Relaxed structures from a DFT study of interstitial O in amorphous In-Ga-Zn oxide (In:Ga:Zn = 1:1:2)

They can include metastable forms and reference structures, such as a clean host or a free molecule. Learned potentials proposed many of the starting structures, and made any amorphous part.

A periodic cell (Ga18In18O91Zn36), relaxed in r2SCAN:
163
Lattice="12.8336 0 0 0 12.8336 0 0 0 12.8336" pbc="T T T"
O 2.212 12.613 0.009
O 3.051 7.184 0.099
Zn 4.882 7.925 0.093
O 7.806 9.337 0.074
Zn 5.724 12.382 0.072
O 11.473 5.342 0.16
O 8.114 5.899 0.185
Zn 11.908 1.614 0.62
O 7.605 12.692 0.704
Zn 8.115 7.612 1.021
Ga 8.317 1.644 1.114
O 3.699 2.143 1.098
O 0.633 7.109 1.199
O 10.126 7.813 1.237
O 10.145 1.336 1.315
O 1.659 10.017 1.301
Zn 3.08 11.226 1.328
O 12.55 12.574 1.339
Ga 2.224 1.107 1.357
O 0.831 2.361 1.405
O 9.905 10.644 1.413
Zn 7.893 10.79 1.418
O 5.556 4.607 1.499
Ga 2.226 6.235 1.521
O 4.886 11.55 1.576
O 5.393 7.821 1.905
In 11.612 6.481 1.963
Zn 4.102 3.576 2.299
In 10.688 12.388 2.276
Zn 10.377 9.161 2.613
O 2.534 4.814 2.721
O 7.925 2.183 2.817
In 6.27 6.01 2.808
Zn 1.065 8.864 2.831
O 2.477 0.051 2.87
Zn 0.748 3.631 2.859
O 7.923 7.201 2.892
O 2.567 7.521 3.068
O 7.036 10.48 3.122
O 12.029 8.404 3.239
O 12.122 4.965 3.263
Ga 4.309 8.17 3.322
Ga 5.335 11.127 3.307
Zn 0.744 12.104 3.273
O 9.111 12.401 3.633
O 11.947 0.027 3.914
Zn 6.54 2.893 3.879
O 4.101 9.88 3.943
O 4.655 2.724 4.023
Zn 3.689 0.876 4.209
O 0.913 10.381 4.206
O 4.881 6.65 4.324
O 9.389 9.384 4.304
Ga 8.362 10.904 4.329
In 9.079 1.473 4.479
O 7.035 4.806 4.461
Ga 8.438 7.794 4.527
In 2.908 5.884 4.627
O 5.222 12.466 4.555
O 0.645 3.274 4.764
Zn 11.934 9.554 4.822
O 9.746 6.504 4.902
Ga 12.502 4.8 5.092
Ga 8.8 4.956 5.189
Zn 2.581 10.308 5.186
O 0.986 6.138 5.335
O 9.382 3.284 5.38
O 7.175 1.55 5.566
Ga 11.693 12.675 5.706
O 7.102 7.835 5.763
O 3.051 1.465 5.917
Ga 6.425 12.758 5.94
O 11.149 10.925 6.032
O 7.682 11.36 5.976
O 10.153 0.744 6.161
Zn 1.261 2.164 6.182
O 3.821 4.938 6.248
In 4.431 2.903 6.263
In 6.139 5.867 6.296
O 11.899 8.259 6.34
O 2.153 8.64 6.253
O 3.217 7.612 6.363
Ga 0.701 7.47 6.536
O 0.355 0.436 6.588
O 11.618 5.014 6.684
Zn 10.599 6.744 6.655
O 2.858 11.52 6.678
Zn 7.909 2.913 6.862
O 8.194 5.331 6.924
Zn 7.12 9.351 6.977
O 6.144 3.728 7.116
Zn 9.42 11.418 7.141
O 5.225 9.7 7.374
Zn 11.796 9.871 7.561
O 5.648 12.617 7.603
Ga 4.341 11.29 7.685
Ga 1.401 12.189 7.667
O 1.387 3.421 7.773
Ga 4.337 8.146 7.803
O 8.805 9.695 7.779
Zn 10.422 1.52 7.946
Zn 2.874 4.701 7.945
O 5.499 6.784 8.098
Zn 12.485 4.132 8.218
O 0.602 10.661 8.185
O 0.676 6.977 8.277
O 3.95 2.971 8.436
O 8.991 2.832 8.467
O 10.027 6.793 8.526
O 10.311 12.419 8.514
In 8.972 4.983 8.84
O 11.796 2.356 9.018
Zn 2.282 2.316 9.143
O 1.694 0.401 9.209
O 3.245 8.5 9.242
In 5.72 3.556 9.264
O 11.474 9.175 9.342
Ga 1.994 7.192 9.514
In 9.296 8.747 9.515
O 4.044 11.561 9.502
O 2.946 5.636 9.628
O 6.718 1.779 9.75
In 11.801 7.087 9.724
In 5.778 12.801 9.786
O 7.128 4.963 9.917
Zn 6.3 6.784 9.935
O 12.354 5.061 10.039
Zn 0.208 10.27 10.023
Zn 12.823 1.066 10.081
O 7.268 8.475 10.079
Ga 10.527 12.075 10.258
Zn 3.583 9.958 10.542
In 8.537 2.364 10.604
Zn 11.405 3.473 10.696
O 9.639 4.215 10.765
O 12.301 12.106 10.803
Zn 2.809 0.084 10.906
O 0.819 7.311 10.956
O 9.583 10.636 11.012
O 9.576 0.631 11.105
O 2.466 2.156 11.079
O 10.15 7.546 11.146
O 6.782 11.468 11.075
O 1.774 10.215 11.229
O 4.973 3.818 11.352
Ga 6.709 9.621 11.391
O 4.709 0.442 11.565
In 3.607 5.457 11.589
O 12.456 2.23 11.723
O 5.453 6.469 11.69
O 4.933 9.501 11.836
Zn 8.434 12.113 11.849
Zn 0.205 5.608 11.946
Zn 4.213 2.237 12.078
Zn 9.798 5.747 12.125
Zn 1.306 3.04 12.336
In 6.636 4.637 12.448
O 12.285 9.604 12.388
In 10.277 9.233 12.481
O 7.707 2.705 12.561
In 1.318 8.55 12.587
O 1.897 4.845 12.678
In 0.443 11.408 12.658

A periodic cell (Ga18In18O91Zn36), relaxed in HSE06:
163
Lattice="12.8336 0 0 0 12.8336 0 0 0 12.8336" pbc="T T T"
O 2.202 12.62 0.013
O 3.037 7.185 0.085
Zn 4.87 7.917 0.083
O 7.81 9.339 0.077
Zn 5.726 12.4 0.099
O 11.473 5.355 0.162
O 8.106 5.896 0.155
Zn 11.912 1.61 0.611
O 7.609 12.692 0.7
Zn 8.129 7.597 1.013
Ga 8.322 1.643 1.118
O 3.688 2.154 1.095
O 0.633 7.109 1.182
O 10.134 7.816 1.23
O 10.145 1.329 1.306
O 1.655 10.019 1.29
Zn 3.068 11.246 1.327
O 12.54 12.573 1.325
Ga 2.221 1.113 1.359
O 0.833 2.364 1.398
O 9.914 10.649 1.418
Zn 7.903 10.786 1.423
O 5.589 4.602 1.536
Ga 2.228 6.253 1.517
O 4.877 11.554 1.589
In 11.621 6.492 1.949
O 5.372 7.814 1.901
Zn 4.107 3.579 2.3
In 10.688 12.393 2.271
Zn 10.367 9.157 2.614
O 2.542 4.832 2.712
O 7.931 2.167 2.822
Zn 0.743 3.644 2.847
In 6.254 6.032 2.827
Zn 1.061 8.879 2.825
O 2.475 0.068 2.872
O 7.908 7.206 2.889
O 2.559 7.528 3.059
O 7.036 10.502 3.126
O 12.027 8.416 3.229
O 12.13 4.993 3.256
Ga 4.295 8.178 3.313
Ga 5.334 11.129 3.314
Zn 0.753 12.1 3.278
O 9.126 12.403 3.64
Zn 6.558 2.915 3.876
O 4.103 9.881 3.942
O 11.943 12.815 3.908
O 4.672 2.728 4.023
Zn 3.712 0.882 4.215
O 0.928 10.377 4.212
O 4.863 6.668 4.316
O 9.369 9.383 4.297
Ga 8.364 10.912 4.328
In 9.067 1.463 4.492
O 7.022 4.83 4.473
Ga 8.427 7.794 4.522
In 2.916 5.891 4.618
O 5.227 12.456 4.572
O 0.626 3.265 4.747
Zn 11.954 9.552 4.828
O 9.725 6.507 4.913
Ga 12.513 4.801 5.079
Ga 8.787 4.962 5.19
Zn 2.587 10.299 5.206
O 1.008 6.124 5.339
O 9.349 3.287 5.356
O 7.18 1.532 5.577
Ga 11.691 12.668 5.703
O 7.099 7.819 5.764
O 3.066 1.489 5.914
O 11.148 10.92 6.045
O 7.692 11.358 5.977
Ga 6.43 12.748 5.955
O 10.183 0.775 6.145
Zn 1.262 2.162 6.167
O 3.819 4.946 6.236
In 4.428 2.929 6.254
In 6.154 5.864 6.322
O 11.915 8.248 6.336
O 2.156 8.614 6.255
O 3.215 7.634 6.369
Ga 0.705 7.448 6.538
O 0.368 0.419 6.564
O 11.633 5.017 6.667
Zn 10.602 6.735 6.658
O 2.864 11.513 6.701
Zn 7.904 2.918 6.856
O 8.194 5.318 6.931
Zn 7.112 9.331 6.984
O 6.136 3.729 7.112
Zn 9.421 11.381 7.157
O 5.221 9.7 7.398
Zn 11.822 9.854 7.559
O 5.663 12.601 7.621
Ga 4.346 11.292 7.704
Ga 1.398 12.19 7.668
O 1.394 3.42 7.766
Ga 4.332 8.148 7.811
O 8.79 9.671 7.8
Zn 10.406 1.518 7.95
Zn 2.875 4.706 7.943
O 5.499 6.794 8.098
Zn 12.495 4.131 8.212
O 0.599 10.672 8.201
O 0.674 6.977 8.28
O 3.961 2.997 8.434
O 8.972 2.828 8.474
O 10.026 6.769 8.535
O 10.287 12.418 8.515
In 8.963 4.97 8.843
O 11.795 2.357 9.007
Zn 2.304 2.305 9.123
O 1.687 0.408 9.203
O 3.236 8.496 9.244
In 5.728 3.545 9.265
O 11.469 9.16 9.336
Ga 1.983 7.197 9.519
In 9.3 8.731 9.522
O 4.047 11.572 9.516
O 2.942 5.65 9.629
In 11.795 7.083 9.723
O 6.706 1.774 9.767
In 5.787 12.791 9.801
O 7.12 4.957 9.891
Zn 6.305 6.777 9.947
O 12.349 5.071 10.038
Zn 0.194 10.274 10.034
Zn 12.816 1.067 10.081
O 7.287 8.46 10.1
Ga 10.516 12.078 10.256
Zn 3.582 9.954 10.543
In 8.521 2.365 10.611
Zn 11.407 3.474 10.676
O 9.631 4.199 10.757
O 12.287 12.11 10.807
Zn 2.814 0.091 10.907
O 0.807 7.327 10.952
O 9.594 10.636 11.021
O 9.557 0.634 11.088
O 2.475 2.15 11.068
O 10.16 7.556 11.147
O 6.793 11.458 11.058
O 1.771 10.215 11.239
O 4.981 3.822 11.361
Ga 6.721 9.619 11.392
O 4.722 0.439 11.573
In 3.605 5.451 11.576
O 12.456 2.239 11.717
O 5.441 6.448 11.697
O 4.947 9.487 11.821
Zn 8.433 12.109 11.845
Zn 0.208 5.622 11.947
Zn 4.213 2.234 12.074
Zn 9.799 5.737 12.117
Zn 1.312 3.034 12.325
O 12.284 9.616 12.385
In 6.624 4.629 12.48
In 10.286 9.236 12.481
O 7.708 2.708 12.569
In 1.309 8.557 12.583
O 1.902 4.844 12.653
In 0.441 11.411 12.658

A periodic cell (Ga18In18O91Zn36, charge -1, net moment 1 μB), relaxed in r2SCAN:
163
Lattice="12.8336 0 0 0 12.8336 0 0 0 12.8336" pbc="T T T"
Zn 5.72 12.354 0.035
O 3.046 7.194 0.097
Zn 4.875 7.928 0.084
O 7.808 9.356 0.083
O 11.448 5.341 0.175
O 8.11 5.931 0.172
Zn 11.899 1.623 0.592
O 7.604 12.708 0.686
Zn 8.109 7.628 1.039
Ga 8.319 1.654 1.109
O 3.684 2.149 1.097
O 0.612 7.114 1.174
O 10.12 7.836 1.228
Ga 2.207 1.111 1.349
O 10.146 1.346 1.304
O 1.636 10.039 1.291
Zn 3.08 11.23 1.322
O 12.549 12.603 1.309
O 0.819 2.37 1.402
O 9.916 10.664 1.396
Zn 7.906 10.821 1.421
O 5.564 4.646 1.536
Ga 2.21 6.241 1.513
O 4.888 11.565 1.564
O 5.386 7.844 1.907
In 11.6 6.498 1.967
Zn 4.119 3.57 2.306
In 10.709 12.402 2.273
Zn 10.367 9.185 2.611
O 2.548 4.816 2.704
O 7.932 2.2 2.808
Zn 0.764 3.652 2.845
Zn 1.051 8.855 2.817
O 2.479 0.042 2.851
In 6.232 6.067 2.87
O 7.937 7.196 2.905
O 2.535 7.529 3.024
O 7.049 10.5 3.123
O 12.114 4.961 3.245
O 12.011 8.416 3.219
Ga 4.249 8.202 3.285
Ga 5.341 11.13 3.296
Zn 0.787 12.057 3.301
O 9.118 12.425 3.604
Zn 6.551 2.934 3.864
O 4.059 9.917 3.884
O 11.976 12.762 3.921
O 4.68 2.655 3.985
Zn 3.707 0.857 4.184
O 0.943 10.335 4.22
O 9.389 9.404 4.302
Ga 8.372 10.932 4.338
O 4.787 6.738 4.358
In 9.066 1.491 4.481
O 7.009 4.833 4.476
Ga 8.452 7.814 4.543
In 2.893 5.819 4.641
O 5.241 12.452 4.56
O 0.757 3.373 4.764
Zn 11.984 9.521 4.845
O 9.774 6.543 4.947
Ga 12.546 4.871 5.071
Ga 8.789 5.017 5.223
O 0.965 6.27 5.217
Zn 2.589 10.258 5.245
O 9.332 3.327 5.359
O 7.148 1.579 5.568
O 7.069 7.745 5.702
Ga 11.69 12.651 5.722
O 3.056 1.435 5.901
Ga 6.452 12.756 5.939
O 7.777 11.474 5.966
O 10.243 0.862 6.106
O 4.001 4.742 6.062
O 11.138 10.902 6.069
Zn 1.288 2.199 6.175
In 4.54 2.742 6.3
In 6.084 5.824 6.314
O 12.105 8.256 6.345
O 2.374 8.792 6.498
O 0.36 0.465 6.574
Zn 10.772 6.793 6.648
Ga 1.007 7.509 6.601
O 11.647 5.003 6.658
O 2.856 11.586 6.653
Zn 7.944 2.929 6.863
O 8.153 5.338 6.945
O 2.952 6.696 6.964
O 6.18 3.676 7.178
Zn 6.908 8.917 7.232
Zn 9.365 11.249 7.186
O 5.065 9.624 7.274
Zn 11.921 9.835 7.543
Ga 4 8.124 7.65
O 5.637 12.601 7.588
O 1.433 3.497 7.733
Ga 4.331 11.258 7.652
Ga 1.424 12.247 7.666
Zn 2.954 4.801 7.802
O 8.628 9.567 7.772
Zn 10.429 1.522 7.924
O 5.568 7.045 7.988
Zn 12.523 4.17 8.211
O 0.618 10.741 8.236
O 0.6 7.025 8.329
O 3.956 3.009 8.425
O 9.009 2.842 8.48
O 10.053 6.797 8.498
O 10.217 12.402 8.471
In 8.958 5.012 8.84
O 11.814 2.361 8.991
O 1.722 0.472 9.2
Zn 2.277 2.432 9.159
In 5.719 3.547 9.301
O 3.25 8.385 9.343
O 11.445 9.21 9.324
Ga 1.971 7.086 9.528
In 9.286 8.733 9.508
O 4.048 11.524 9.478
O 2.898 5.512 9.662
In 11.795 7.106 9.735
O 6.713 1.762 9.768
In 5.765 12.782 9.764
O 7.092 5.017 9.889
Zn 6.199 6.827 9.872
O 12.344 5.062 10.042
Zn 0.187 10.274 10.046
Zn 0.002 1.084 10.07
O 7.252 8.478 10.097
Ga 10.518 12.08 10.213
Zn 3.577 9.916 10.514
In 8.536 2.371 10.6
Zn 11.39 3.475 10.659
O 9.623 4.233 10.762
O 12.285 12.133 10.781
Zn 2.799 0.109 10.886
O 0.803 7.285 10.987
O 9.574 10.65 10.995
O 9.585 0.64 11.083
O 2.47 2.198 11.083
O 10.143 7.557 11.143
O 6.774 11.477 11.084
O 1.776 10.232 11.232
O 4.988 3.816 11.389
Ga 6.701 9.626 11.404
O 4.694 0.439 11.54
In 3.596 5.449 11.602
O 12.452 2.252 11.706
O 5.434 6.481 11.671
Zn 8.44 12.127 11.835
O 4.926 9.529 11.858
Zn 0.183 5.613 11.967
Zn 4.214 2.228 12.086
Zn 9.791 5.755 12.121
Zn 1.296 3.059 12.339
O 12.278 9.622 12.337
In 6.63 4.669 12.471
In 10.267 9.253 12.473
O 7.715 2.728 12.561
In 1.319 8.561 12.573
In 0.442 11.423 12.643
O 1.885 4.856 12.707
O 2.21 12.63 12.826

A periodic cell (Ga18In18O91Zn36, charge -1, net moment 1 μB), relaxed in HSE06:
163
Lattice="12.8336 0 0 0 12.8336 0 0 0 12.8336" pbc="T T T"
Zn 5.724 12.364 0.036
O 8.105 5.912 0.147
O 3.033 7.191 0.083
Zn 4.863 7.915 0.069
O 7.82 9.345 0.082
O 11.455 5.352 0.175
Zn 11.91 1.617 0.604
O 7.606 12.698 0.683
Zn 8.126 7.598 1.032
Ga 8.321 1.641 1.111
O 3.681 2.178 1.085
O 0.619 7.107 1.158
O 10.127 7.828 1.232
Ga 2.219 1.133 1.345
O 10.144 1.324 1.291
O 1.652 10.037 1.267
Zn 3.063 11.269 1.328
O 12.54 12.579 1.324
O 0.825 2.376 1.399
O 9.921 10.656 1.421
Zn 7.913 10.805 1.416
Ga 2.219 6.263 1.521
O 5.614 4.612 1.585
O 4.878 11.582 1.56
O 5.37 7.832 1.89
In 11.616 6.502 1.954
Zn 4.107 3.586 2.317
In 10.689 12.4 2.276
Zn 10.363 9.165 2.626
O 2.556 4.851 2.719
O 2.477 0.072 2.847
O 7.945 2.166 2.818
Zn 0.758 3.671 2.84
Zn 1.051 8.899 2.804
In 6.218 6.078 2.881
O 7.907 7.204 2.906
O 2.529 7.556 3.026
O 7.035 10.502 3.108
O 12.111 4.984 3.24
O 12.024 8.42 3.213
Ga 4.248 8.22 3.262
Ga 5.338 11.145 3.281
Zn 0.744 12.123 3.256
O 9.117 12.397 3.631
Zn 6.571 2.961 3.832
O 4.065 9.927 3.873
O 11.939 12.83 3.91
O 4.705 2.669 3.987
Zn 3.723 0.872 4.191
O 0.924 10.404 4.169
O 4.802 6.771 4.332
O 9.361 9.375 4.301
Ga 8.357 10.902 4.325
In 9.053 1.453 4.501
O 7.007 4.849 4.491
Ga 8.434 7.784 4.547
O 5.236 12.443 4.564
O 0.669 3.314 4.739
In 2.917 5.9 4.671
Zn 12.025 9.516 4.85
O 9.74 6.512 4.947
Ga 12.53 4.842 5.065
Ga 8.783 4.981 5.233
Zn 2.582 10.32 5.192
O 0.974 6.202 5.256
O 9.308 3.289 5.353
O 7.177 1.502 5.596
Ga 11.698 12.662 5.708
O 7.083 7.763 5.757
O 3.069 1.479 5.891
O 7.712 11.351 5.969
Ga 6.438 12.709 5.953
O 10.21 0.805 6.132
O 4.002 4.815 6.091
O 11.166 10.908 6.055
Zn 1.287 2.206 6.161
In 4.513 2.817 6.271
O 12.047 8.232 6.342
In 6.121 5.81 6.358
O 2.103 8.925 6.449
O 0.369 0.461 6.556
O 11.629 4.986 6.649
Ga 0.952 7.487 6.588
Zn 10.735 6.764 6.652
O 2.869 11.594 6.669
O 2.967 6.971 6.828
Zn 7.938 2.876 6.871
O 8.168 5.314 6.956
Zn 7.007 9.194 7.05
O 6.185 3.652 7.158
Zn 9.422 11.301 7.163
O 5.087 9.576 7.317
Zn 11.933 9.817 7.539
O 5.662 12.509 7.61
O 1.447 3.517 7.718
Ga 4.314 11.21 7.68
Ga 1.424 12.252 7.659
Zn 2.962 4.832 7.807
Ga 4.149 8.032 7.772
O 8.688 9.641 7.811
Zn 10.435 1.513 7.945
O 5.513 6.818 8.103
Zn 12.539 4.179 8.207
O 0.586 10.778 8.248
O 0.594 6.992 8.32
O 3.976 3.032 8.418
O 9.003 2.822 8.49
O 10.037 6.774 8.518
O 10.246 12.412 8.501
In 8.968 4.978 8.843
O 11.835 2.365 8.984
Zn 2.302 2.426 9.126
O 1.72 0.483 9.189
In 5.733 3.535 9.286
O 3.242 8.411 9.345
O 11.453 9.187 9.323
Ga 1.951 7.128 9.52
In 9.296 8.721 9.509
O 4.046 11.519 9.492
O 2.898 5.571 9.638
In 11.786 7.096 9.729
O 6.704 1.747 9.768
In 5.767 12.765 9.765
O 7.126 4.952 9.904
Zn 6.281 6.777 9.934
O 12.341 5.069 10.047
Zn 0.176 10.285 10.048
Zn 0.005 1.08 10.075
O 7.287 8.454 10.119
Ga 10.517 12.085 10.239
Zn 3.573 9.924 10.543
In 8.515 2.37 10.607
Zn 11.406 3.467 10.648
O 9.634 4.2 10.757
O 12.281 12.136 10.809
Zn 2.798 0.129 10.884
O 0.788 7.311 10.973
O 9.59 10.65 11.019
O 9.562 0.645 11.078
O 2.473 2.2 11.064
O 10.154 7.563 11.145
O 6.777 11.464 11.072
O 1.763 10.228 11.24
O 4.991 3.823 11.383
Ga 6.721 9.615 11.403
O 4.7 0.438 11.533
In 3.592 5.447 11.57
O 12.454 2.245 11.713
O 5.433 6.444 11.698
O 4.949 9.509 11.844
Zn 8.434 12.121 11.828
Zn 0.193 5.63 11.966
Zn 4.212 2.232 12.07
Zn 9.796 5.735 12.113
Zn 1.301 3.056 12.327
O 12.274 9.628 12.368
In 6.618 4.643 12.505
In 10.275 9.244 12.48
O 7.707 2.717 12.571
In 1.306 8.562 12.57
O 1.896 4.855 12.673
In 0.443 11.419 12.654
O 2.193 12.648 12.828

A periodic cell (Ga18In18O91Zn36, charge -1, net moment 1 μB), relaxed in HSE06:
163
Lattice="12.8336 0 0 0 12.8336 0 0 0 12.8336" pbc="T T T"
O 11.454 5.423 0.128
O 3.052 7.174 0.121
Zn 4.893 7.926 0.097
O 7.843 9.374 0.093
O 2.211 12.555 0.06
O 8.092 5.961 0.164
Zn 5.687 12.505 0.182
O 7.578 12.756 0.623
O 12.135 12.715 0.718
Zn 8.113 7.65 1.06
Ga 8.207 1.702 1.153
O 3.882 1.973 1.173
O 10.128 7.853 1.243
O 0.651 7.116 1.279
O 1.602 10.006 1.325
Zn 3.081 11.136 1.266
Ga 2.317 1.04 1.429
O 10.006 1.45 1.373
Zn 7.944 10.9 1.363
O 1.011 2.3 1.461
Ga 2.224 6.188 1.5
O 9.928 10.701 1.464
O 5.546 4.644 1.559
O 4.856 11.531 1.602
In 11.606 6.511 1.937
O 5.44 7.814 1.915
In 10.777 12.506 2.206
Zn 4.125 3.512 2.296
Zn 10.383 9.214 2.631
O 2.578 4.779 2.68
Zn 0.704 3.567 2.813
Zn 1.093 8.779 2.849
O 7.788 2.157 2.875
In 6.27 6.028 2.867
O 7.95 7.168 2.919
O 2.541 0.024 2.977
O 2.629 7.494 3.021
O 7.086 10.629 3.083
O 12.117 4.972 3.202
O 12.022 8.439 3.231
Ga 4.335 8.161 3.31
Ga 5.352 11.146 3.328
Zn 1.07 11.915 3.698
O 9.274 12.467 3.67
O 12.122 12.524 3.808
Zn 6.508 2.941 4.011
O 4.203 9.844 3.985
O 4.614 2.777 4.109
Zn 3.746 0.896 4.306
O 9.358 9.416 4.299
Ga 8.42 10.989 4.288
O 4.841 6.661 4.367
O 1.109 10.137 4.408
In 9.046 1.528 4.484
O 7.013 4.861 4.517
In 2.901 5.799 4.525
Ga 8.435 7.833 4.538
O 5.263 12.478 4.588
O 0.739 3.388 4.744
Zn 12.029 9.508 4.849
Ga 12.577 4.915 5.009
O 9.74 6.57 4.981
O 1.016 6.296 5.145
Ga 8.78 5.036 5.255
O 9.286 3.341 5.392
Zn 2.771 9.996 5.418
O 7.188 1.564 5.621
Ga 11.685 12.622 5.602
O 7.041 7.83 5.701
O 7.734 11.41 5.94
O 3.054 1.476 6.004
O 11.15 10.888 6.035
Ga 6.458 12.767 5.973
O 10.293 0.858 6.066
Zn 1.242 2.21 6.15
In 4.325 3.003 6.337
O 3.72 5.02 6.262
In 6.075 5.915 6.31
O 12.167 8.212 6.346
O 0.424 0.401 6.361
O 2.733 8.262 6.401
O 11.662 5.038 6.583
Zn 10.772 6.793 6.648
Ga 1.026 7.474 6.576
O 2.942 11.519 6.653
Zn 7.849 2.969 6.892
O 8.136 5.41 6.966
Zn 6.989 9.283 6.961
O 6.079 3.789 7.117
Zn 9.405 11.28 7.146
O 5.134 9.707 7.34
Zn 11.949 9.797 7.514
Ga 1.496 12.311 7.537
O 5.706 12.617 7.648
Ga 4.088 8.217 7.711
O 8.674 9.597 7.733
Ga 4.376 11.332 7.727
O 1.385 3.372 7.779
Zn 10.326 1.482 7.943
Zn 2.741 4.817 7.995
O 1.292 6.31 7.971
O 5.335 6.907 8.006
O 0.661 10.792 8.033
Zn 12.516 4.184 8.121
O 8.945 2.88 8.484
O 3.916 3.087 8.489
O 10.113 6.835 8.524
O 10.087 12.405 8.552
In 8.935 5.045 8.831
O 0.425 8.175 8.754
O 11.771 2.361 8.87
O 1.715 0.447 9.137
Zn 2.288 2.357 9.201
In 5.683 3.618 9.3
O 3.243 8.472 9.326
O 11.175 9.672 9.286
In 9.206 8.668 9.448
O 4.062 11.574 9.537
Ga 1.946 7.166 9.564
O 6.678 1.842 9.786
O 7.066 5.064 9.841
O 3.007 5.657 9.756
Zn 0.625 10.284 9.818
In 5.81 12.824 9.823
Zn 12.737 1.033 9.945
Zn 6.135 6.846 9.889
In 11.783 7.142 9.878
Ga 10.77 11.433 9.925
O 12.331 5.115 9.951
O 7.234 8.472 10.11
Zn 11.366 3.5 10.487
In 8.475 2.469 10.645
Zn 3.686 9.926 10.569
O 12.397 12.017 10.598
O 9.616 4.3 10.723
Zn 2.81 0.112 10.927
O 6.913 11.503 10.963
O 2.449 2.125 11.144
O 0.83 7.17 11.084
O 10.153 7.647 11.118
O 9.579 10.722 11.14
O 9.681 0.925 11.249
O 1.851 10.163 11.275
O 4.971 3.828 11.413
Ga 6.783 9.695 11.405
O 4.72 0.438 11.577
O 12.4 2.28 11.555
In 3.581 5.435 11.669
O 5.428 6.469 11.706
Zn 8.545 12.296 11.701
Zn 0.214 5.475 11.934
O 5.016 9.543 11.889
Zn 4.201 2.241 12.117
Zn 9.769 5.765 12.132
Zn 1.187 2.889 12.44
O 12.284 9.562 12.364
In 6.588 4.704 12.516
In 10.261 9.307 12.53
Zn 11.131 1.299 12.614
O 7.638 2.809 12.607
In 1.278 8.514 12.624
In 0.414 11.389 12.571
O 1.876 4.768 12.735
